Relaxed structures: amorphous Nb17Zr17Te66 oxide

A learned potential made each cell by melting and quenching, and DFT then relaxed it at 0 K.

A cell of the glass, with its volume free (Nb6O67Te21Zr5), relaxed in r2SCAN+rVV10:
99
Lattice="11.504 0 0 0 11.504 0 0 0 11.504" pbc="T T T"
O 1.888 2.862 0.006
O 5.089 0.298 0.218
Te 9.346 8.161 0.334
Te 2.043 9.424 0.281
O 6.701 2.833 0.503
O 5.596 5.27 0.969
Te 7.075 1.191 1.268
O 10.833 9.003 1.254
O 2.719 1.068 1.546
O 8.174 9.054 1.497
O 8.894 1.578 1.591
O 11.486 1.607 1.915
Te 1.593 2.533 1.927
O 3.418 9.652 1.903
O 3.992 3.515 2.553
Te 5.038 5.011 2.759
O 6.013 9.841 2.782
Te 11.37 9.047 3.172
Te 4.256 10.743 3.155
Nb 7.747 9.356 3.346
O 11.143 10.875 3.282
Zr 9.934 1.103 3.351
Te 9.744 4.735 3.366
O 6.547 4.138 3.541
O 8.526 11.005 3.495
O 11.174 5.873 3.588
O 7.384 7.262 3.705
O 9.675 8.503 3.772
O 2.383 0.032 4.139
O 10.486 3.153 4.09
O 8.088 1.993 4.193
O 4.165 9.518 4.588
Te 6.373 2.415 4.697
O 1.581 2.562 4.723
Te 2.13 4.653 4.994
O 8.787 5.141 4.989
O 10.593 0.921 5.392
O 0.458 8.792 5.434
O 7.305 9.317 5.357
Te 2.766 1.201 5.547
Te 7.86 6.791 5.464
O 1.914 6.607 5.571
O 5.969 0.349 5.818
O 6.105 6.229 5.924
O 0.532 4.547 6.029
Te 0.126 7.036 6.042
O 3.408 4.15 6.227
Te 10.18 10.588 6.158
Zr 11.251 2.663 6.338
O 6.66 3.076 6.398
Te 3.417 9.127 6.427
Nb 6.725 10.486 6.681
O 8.537 11.442 6.673
O 2.879 10.96 6.767
O 1.367 1.323 6.876
O 9.328 2.91 7.024
O 5.088 9.554 7.166
O 9.384 9.025 7.368
O 4.085 7.04 7.633
O 11.336 10.818 7.614
O 7.764 5.457 7.781
Te 7.975 1.985 7.907
Nb 5.701 6.323 7.882
O 0.48 7.326 7.902
O 6.885 7.823 8.144
O 0.141 3.163 8.28
Te 3.901 3.103 8.432
O 2.439 9.187 8.378
Zr 1.557 11.304 8.525
O 5.316 4.534 8.619
O 7.28 10.363 8.708
Nb 8.474 8.604 8.896
O 5.117 0.523 9.014
O 9.421 1.133 9.017
O 2.595 4.26 9.08
Te 8.972 5.051 9.135
O 2.595 1.529 9.194
Te 1.913 7.497 9.199
O 7.678 3.269 9.303
O 9.384 6.993 9.263
Nb 0.823 3.708 9.905
O 0.355 0.404 10.058
O 5.375 6.436 10.09
Nb 6.018 11.002 10.118
O 0.41 5.393 10.216
O 4.555 2.859 10.295
O 0.838 8.598 10.32
O 5.135 9.31 10.255
O 9.479 9.437 10.447
O 2.677 10.798 10.597
Te 10.221 1.015 10.725
Zr 6.159 4.286 10.708
O 7.912 5.314 10.688
O 10.745 2.832 10.825
O 7.388 8.153 10.782
O 7.547 0.292 11.146
Zr 3.414 1.238 11.086
O 3.163 7.992 11.275
Te 5.571 7.819 11.352

A cell of the glass, with its volume free (Nb6O69Te22Zr5), relaxed in r2SCAN+rVV10:
102
Lattice="11.6953 0 0 0 11.6953 0 0 0 11.6953" pbc="T T T"
O 6.691 0.909 0.207
O 5.667 9.33 0.226
Nb 11.681 5.49 0.287
O 10.885 3.789 0.449
Te 11.64 9.174 0.413
O 3.692 0.489 0.485
O 8.264 10.323 0.7
O 1.756 9.612 0.877
Te 3.404 4.407 1.178
O 0.874 0.075 1.344
Te 11.66 1.84 1.278
O 1.717 5.245 1.267
Zr 7.365 8.525 1.274
O 8.405 3.198 1.477
O 6.753 6.594 1.808
O 11.016 6.199 2.033
O 4.253 5.705 2.326
Te 8.265 1.554 2.383
O 1.114 2.732 2.475
O 9.029 8.503 2.524
O 11.678 9.304 2.617
O 3.594 9.589 2.764
Zr 1.781 10.561 2.896
O 6.268 8.996 3.008
Te 4.863 1.398 3.43
Te 5.761 6.32 3.391
O 3.031 0.489 3.471
O 9.77 1.885 3.516
O 6.948 2.177 3.554
O 3.793 2.933 3.614
Te 11.322 5.335 3.694
O 6.843 4.778 3.788
O 0.519 0.34 3.917
Te 10.267 8.829 3.864
Te 5.055 9.976 4.006
O 9.871 10.664 4.189
Zr 1.892 2.102 4.296
O 9.678 5.718 4.424
O 0.531 6.815 4.437
Te 2.444 7.684 4.479
O 1.637 9.363 4.672
Nb 10.62 0.661 4.941
O 4.38 5.414 4.981
O 4.377 8.602 5.136
Te 7.98 4.232 5.238
O 5.084 1.273 5.289
O 6.795 10.523 5.275
O 11.617 2.405 5.36
O 1.946 3.947 5.487
O 8.779 0.82 5.686
O 2.27 1.06 5.975
O 8.888 8.289 5.976
O 2.514 7.057 6.236
O 6.735 3.246 6.264
O 7.628 5.744 6.3
Nb 3.403 4.971 6.418
Te 7.975 11.06 6.59
O 11.238 11.591 6.57
Te 0.263 3.623 6.878
Nb 5.577 1.956 7.095
O 4.197 3.448 7.117
Nb 7.996 7.451 7.241
O 6.223 8.202 7.2
O 6.855 0.55 7.538
O 4.22 0.688 7.703
O 4.45 6.201 7.739
Te 4.425 8.064 7.726
O 1.753 10.599 7.712
Nb 2.342 0.763 7.777
O 10.404 2.752 7.769
O 1.847 5.145 7.849
O 1.396 2.553 7.904
Te 11.522 10.66 8.276
O 11.444 7.076 8.408
O 8.527 8.759 8.643
O 9.822 0.247 8.82
O 8.684 6.275 8.774
O 5.943 2.59 8.948
Te 1.376 6.552 9.019
O 0.657 0.47 9.151
Te 10.461 1.923 9.527
O 4.912 8.012 9.621
O 2.975 1.12 9.799
O 8.858 2.943 9.934
Te 5.237 4.159 9.91
Te 9.363 7.578 9.984
O 0.813 5.204 10.257
O 3.419 10.195 10.397
O 0.421 10.128 10.473
Te 4.762 0.881 10.686
O 6.756 4.573 10.917
Te 7.989 11.525 10.999
Zr 1.848 11.64 11.127
O 4.677 2.779 11.17
O 9.85 5.832 11.18
O 7.938 7.688 11.205
Te 4.072 8.67 11.246
O 3.954 5.265 11.302
O 1.048 1.922 11.448
Zr 8.652 4.168 11.431
O 9.513 0.823 11.454
O 0.456 7.447 11.53

A cell of the glass, with its volume free (Nb4O66Te21Zr7), relaxed in r2SCAN+rVV10:
98
Lattice="11.4921 0 0 0 11.4921 0 0 0 11.4921" pbc="T T T"
Te 10.285 0.66 0.081
Te 8.641 4.018 0.232
Te 8.16 8.776 0.27
O 6.636 1.746 0.513
O 6.35 9.21 0.621
O 4.462 3.818 0.981
Te 3.409 5.353 0.955
O 7.098 4.595 1.141
O 4.77 6.688 1.084
O 8.458 10.79 1.109
O 0.9 0.363 1.339
O 10.835 7.212 1.282
O 1.349 8.745 2.034
Zr 5.892 2.798 2.102
O 4.142 1.519 2.251
Te 7.168 11.11 2.452
O 8.07 2.477 2.678
O 2.793 5.466 2.699
Te 6.851 6.046 2.896
O 10.137 9.413 2.889
Nb 11.462 7.947 2.996
O 10.726 1.462 3.111
Te 0.696 0.186 3.191
O 7.362 9.368 3.216
O 2.755 10.632 3.229
Te 3.137 8.783 3.286
O 5.8 4.548 3.356
O 8.425 5.045 3.42
O 11.128 6.046 3.547
O 1.806 1.62 3.735
O 8.356 0.167 3.827
O 8.679 7.389 3.956
Te 3.824 1.228 4.068
O 5.818 1.661 4.054
Nb 9.214 2.149 4.074
O 1.687 7.956 4.283
Te 8.976 9.199 4.443
O 3.69 3.154 4.507
O 10.252 3.734 4.609
Te 2.175 4.297 4.684
Te 9.725 5.612 4.729
O 6.179 6.661 4.693
O 10.831 8.313 4.941
O 4.079 9.01 4.937
O 7.793 2.787 5.385
O 3.457 5.595 5.378
O 9.78 1.006 5.789
Te 5.362 5.323 5.806
Te 6.74 1.402 6.074
O 0.411 5.949 6.234
Zr 0.881 8.105 6.35
O 1.372 10.121 6.301
O 1.762 3.66 6.459
O 5.255 2.338 6.689
O 6.387 9.742 6.666
Zr 4.505 8.88 6.853
O 4.996 6.716 7.044
O 2.693 7.813 7.35
Te 0.146 4.646 7.579
O 3.678 10.542 7.583
Te 9.688 1.116 7.677
O 7.73 1.776 7.819
O 11.129 8.375 7.769
O 8.835 10.837 7.823
Te 1.84 11.141 7.801
O 4.121 4.315 7.909
O 7.335 5.651 8.104
O 11.206 11.263 8.104
Te 3.844 2.497 8.237
O 8.461 8.254 8.209
Zr 3.279 6.111 8.314
O 10.154 5.71 8.378
Nb 7.038 9.787 8.408
O 1.385 5.452 8.731
O 5.55 8.697 8.913
Nb 8.504 6.496 9.05
Zr 10.202 9.608 8.956
O 1.556 9.767 9.157
O 6.413 11.339 9.163
O 5.152 2.367 9.531
O 2.475 2.963 9.747
Zr 6.961 1.634 10.032
O 4.064 6.491 9.999
O 7.803 3.561 10.141
O 9.065 1.055 10.169
O 8.326 9.782 10.188
O 10.176 7.867 10.257
O 2.596 0.323 10.485
O 7.267 7.342 10.587
O 0.165 1.813 10.663
O 1.407 7.808 10.837
O 10.855 10.534 10.825
Zr 5.188 7.911 10.878
O 9.213 5.645 10.971
Te 11.385 6.679 11.048
O 3.697 9.261 11.106
Te 1.906 9.782 11.086
Te 2.012 1.912 11.274

A cell of the glass, with its volume free (Nb6O67Te21Zr5), relaxed in r2SCAN+rVV10:
99
Lattice="11.5339 0 0 0 11.5339 0 0 0 11.5339" pbc="T T T"
O 4.918 7.862 0.149
O 7.68 0.637 0.276
O 9.438 10.132 0.287
Te 8.876 4.973 0.419
Nb 3.11 6.205 0.417
O 9.489 6.753 0.589
O 3.114 1.016 0.669
O 5.188 10.579 0.663
Te 2.463 2.799 0.885
O 1.872 5.058 1.004
O 0.763 2.181 1.392
O 4.622 5.553 1.362
Zr 6.199 6.775 1.435
O 2.7 7.703 1.533
Zr 9.597 8.556 1.472
O 10.156 4.241 1.595
O 7.523 5.23 1.713
O 0.032 8.469 1.696
O 7.324 8.678 1.774
Zr 3.85 11.356 2.117
O 2.156 10.27 2.198
O 5.459 1.225 2.297
O 3.195 2.937 2.626
Nb 1.572 8.603 2.746
Te 5.755 2.907 3.036
Te 6.997 10.172 2.999
Te 11.168 2.023 3.076
O 9.578 10.024 3.099
O 5.095 9.909 3.257
Te 10.74 5.313 3.378
O 9.486 7.459 3.422
O 0.365 3.748 3.523
O 1.453 6.572 3.529
O 5.854 6.868 3.471
O 7.456 2.301 3.672
O 1.076 1.28 3.983
O 9.18 4.455 4.032
O 3.516 0.268 4.146
O 0.273 8.883 4.423
O 2.764 8.86 4.458
O 7.456 9.118 4.49
Zr 2.697 2.374 4.608
Te 9.816 8.886 4.604
O 4.823 2.685 4.658
Te 2.89 6.156 4.663
O 10.249 2.274 4.904
Nb 8.49 2.979 5.128
O 2.514 4.375 5.168
O 6.927 4.505 5.158
Te 6.382 7.227 5.223
Nb 4.204 10.275 5.241
O 11.108 5.773 5.349
O 5.859 11.458 5.252
O 8.409 0.769 5.607
O 5.074 8.527 5.582
O 5.111 6.021 6.168
O 2.045 6.963 6.185
Nb 1.548 8.88 6.207
O 2.462 10.539 6.214
Te 5.689 4.115 6.544
O 2.39 2.006 6.582
Te 9.804 0.299 6.752
O 7.201 2.635 6.754
O 9.285 4.162 6.762
O 11.377 9.224 6.893
O 9.447 7.153 7.038
Te 6.173 0.23 7.117
Te 10.528 5.596 7.118
O 4.734 10.485 7.213
O 8.939 10.21 7.283
O 4.801 1.538 7.4
Te 2.929 1.061 8.079
O 6.633 4.698 8.129
O 2.185 8.727 8.091
O 9.158 1.357 8.164
Nb 10.045 8.792 8.359
Zr 8.317 3.343 8.516
O 0.751 1.367 8.639
Te 2.913 4.478 8.839
O 8.791 5.446 9.129
Te 7.359 6.673 9.127
O 11.419 7.721 9.101
O 3.286 2.592 9.224
O 1.128 4.283 9.246
O 10.185 3.4 9.434
O 8.517 8.221 9.423
O 10.539 10.25 9.424
O 5.731 0.099 9.726
Te 1.533 8.695 9.845
O 7.172 2.506 9.917
Te 0.099 2.419 10.055
O 2.335 7.063 10.269
O 3.77 4.903 10.432
O 3.279 9.768 10.375
Te 9.087 11.335 10.435
Te 5.097 9.487 10.665
O 10.39 1.067 10.933
O 7.035 6.329 10.942
Te 6.128 1.382 11.037

A cell of the glass, with its volume free (Nb6O67Te21Zr5), relaxed in r2SCAN+rVV10:
99
Lattice="11.4265 0 0 0 11.4265 0 0 0 11.4265" pbc="T T T"
O 5.699 4.962 0.033
Te 9.015 8.253 0.014
Te 6.864 0.13 0.325
O 8.519 4.481 0.402
Te 0.961 3.313 0.482
Zr 0.232 11.1 0.455
O 1.361 1.478 0.647
O 7.961 1.674 0.56
O 4.713 2.327 0.561
O 9.852 6.735 0.729
O 10.527 9.461 0.98
O 10.481 2.864 1.24
O 3.405 4.525 1.229
O 3.358 8.267 1.399
Te 5.132 3.963 1.63
O 8.171 8.857 1.635
Te 3.303 10.112 1.59
Te 9.23 5.235 1.982
Zr 2.763 6.415 2.05
O 1.53 10.44 2.087
O 10.279 0.32 2.208
Te 6.244 7.435 2.264
O 4.903 6.068 2.411
O 0.881 6.999 2.534
O 7.548 6.024 2.595
Zr 9.699 9.768 2.84
Nb 10.003 2.1 3.002
O 8.693 3.503 3.027
O 4.393 2.707 3.269
O 2.13 4.793 3.361
O 4.087 9.969 3.376
O 9.982 7.802 3.461
O 0.109 2.789 3.774
O 8.03 10.326 3.925
O 3.138 7.466 3.98
Te 3.304 1.466 4.105
O 6.014 7.958 4.064
Te 0.187 7.344 4.234
O 11.104 10.16 4.343
O 9.052 1.308 4.525
O 11.208 5.495 4.574
Nb 1.258 4.181 4.774
Nb 4.259 8.6 4.825
Te 7.624 0.13 5.258
O 4.67 0.963 5.264
O 2.522 2.713 5.334
Te 6.6 3.868 5.273
O 5.181 5.052 5.345
O 0.947 0.572 5.833
O 8.058 4.945 5.781
O 2.225 5.378 6.001
O 9.871 8.711 6.021
O 3.263 9.816 5.962
O 5.813 9.96 5.992
Nb 10.877 10.609 6.104
O 0.113 3.277 6.488
O 4.256 7.353 6.499
O 8.953 11.108 6.552
Te 9.616 3.682 6.718
Te 4.519 11.006 6.919
O 10.235 5.488 7.031
Te 3.849 5.608 6.954
O 6.566 3.199 7.077
O 0.45 9.722 7.305
Te 1.078 1.573 7.422
Te 9.005 7.902 7.44
O 6.369 0.565 7.566
O 10.793 0.816 7.778
O 10.65 7.517 8.411
O 2.549 6.237 8.524
O 8.687 9.372 8.541
O 1.964 0.114 8.571
O 9.788 3.671 8.622
O 4.397 9.817 8.641
Nb 6.526 2.05 8.663
Te 10.678 5.615 8.949
O 6.011 5.977 8.904
O 4.623 2.589 9.022
O 8.365 1.455 9.09
Te 1.55 9.751 9.158
Zr 9.473 11.198 9.19
O 8.903 5.981 9.454
Te 5.591 8.736 9.651
O 7.369 3.547 9.783
O 11.233 10.153 9.854
O 5.961 0.858 10.246
Nb 7.079 5.437 10.231
Te 3.427 5.86 10.176
O 4.133 7.682 10.293
O 2.435 3.222 10.403
O 11.243 3.532 10.438
Te 3.691 1.77 10.477
O 10.331 0.887 10.719
Zr 9.234 2.703 10.725
O 8.141 10.625 10.728
O 2.012 10.33 10.969
O 7.279 7.198 11.188
O 5.559 9.758 11.204
O 2.056 6.312 11.355

A cell of the glass, with its volume free (Nb6O69Te22Zr5), relaxed in r2SCAN+rVV10:
102
Lattice="11.4997 0 0 0 11.4997 0 0 0 11.4997" pbc="T T T"
O 3.361 0.342 0.237
Zr 5.893 9.356 0.432
Te 8.997 11.491 0.417
O 5.611 2.847 0.518
O 1.003 9.355 0.933
O 7.798 1.364 1.05
Te 5.821 4.645 0.975
O 8.894 7.911 1.03
Te 2.102 3.97 1.279
O 4.039 5.003 1.282
O 7.602 10.508 1.515
Te 0.285 1.273 1.798
O 0.246 3.172 1.764
O 5.83 7.879 1.86
Te 2.156 8.004 2.033
Te 3.516 0.173 2.076
O 10.041 0.649 2.114
O 4.297 9.899 2.058
O 5.287 0.811 2.331
O 2.838 2.654 2.318
Te 9.933 7.215 2.423
O 0.913 6.769 2.565
Nb 7.095 0.52 2.922
O 10.406 8.962 2.95
O 7.439 2.324 3.337
O 1.765 9.33 3.415
O 8.387 7.107 3.539
O 3.572 7.455 3.47
Nb 5.11 8.476 3.492
O 6.437 10.066 3.689
O 0.505 1.171 3.766
O 6.456 4.932 4.132
O 8.431 11.402 4.244
Te 0.212 9.773 4.466
Te 6.073 3.1 4.603
O 3.263 0.916 4.689
O 6.223 7.667 4.717
Te 7.99 9.622 4.778
O 6.021 0.757 4.911
Te 1.379 2.285 5.098
O 9.104 4.986 5.126
Nb 7.687 6.23 5.158
O 4.168 9.789 5.203
O 11.197 8.158 5.297
O 11.231 3.33 5.424
Te 0.997 5.885 5.569
Te 4.5 0.101 5.816
O 2.239 7.335 5.753
O 7.456 3.019 5.905
O 1.51 10.041 6.027
Nb 9.39 3.346 6.146
O 4.82 3.62 6.298
O 8.516 7.482 6.324
O 2.191 4.726 6.432
Te 4.56 5.475 6.372
O 7.01 9.994 6.426
O 9.82 10.185 6.358
O 9.595 1.445 6.475
O 1.101 1.186 6.555
O 6.455 5.783 6.657
Nb 3.041 8.703 6.806
O 11.423 6.312 7.042
O 4.688 8.013 7.106
Zr 10.304 8.137 7.208
Te 9.096 11.48 7.576
O 9.464 3.998 7.823
Zr 1.12 11.061 7.908
O 3.122 10.233 8.012
Te 6.736 8.922 8.135
O 0.237 9.195 8.175
O 4.318 5.372 8.289
O 2.423 7.542 8.392
O 10.699 0.22 8.556
O 8.673 9.201 8.561
O 5.817 10.438 8.664
O 0.56 2.903 8.941
O 9.849 6.852 8.864
O 2.542 1.061 8.953
Te 2.446 2.89 9.28
Te 7.202 4.928 9.407
O 5.108 1.561 9.516
Te 11.257 5.695 9.592
Te 3.579 6.648 9.57
Te 10.272 2.481 9.683
Zr 4.038 11.081 9.892
O 1.519 10.661 10.024
O 7.577 3.228 10.086
O 8.126 0.688 10.156
O 2.303 5.48 10.241
O 10.376 4.22 10.534
Zr 9.032 7.922 10.534
O 7.08 8.599 10.511
O 5.629 5.143 10.59
O 8.155 5.932 10.622
Te 0.833 8.989 10.55
O 10.497 9.37 10.615
Nb 6.464 1.558 10.747
O 4.255 9.264 10.752
O 10.999 6.732 11.117
O 2.208 2.808 11.177
O 5.804 11.325 11.234
O 10.666 1.549 11.278
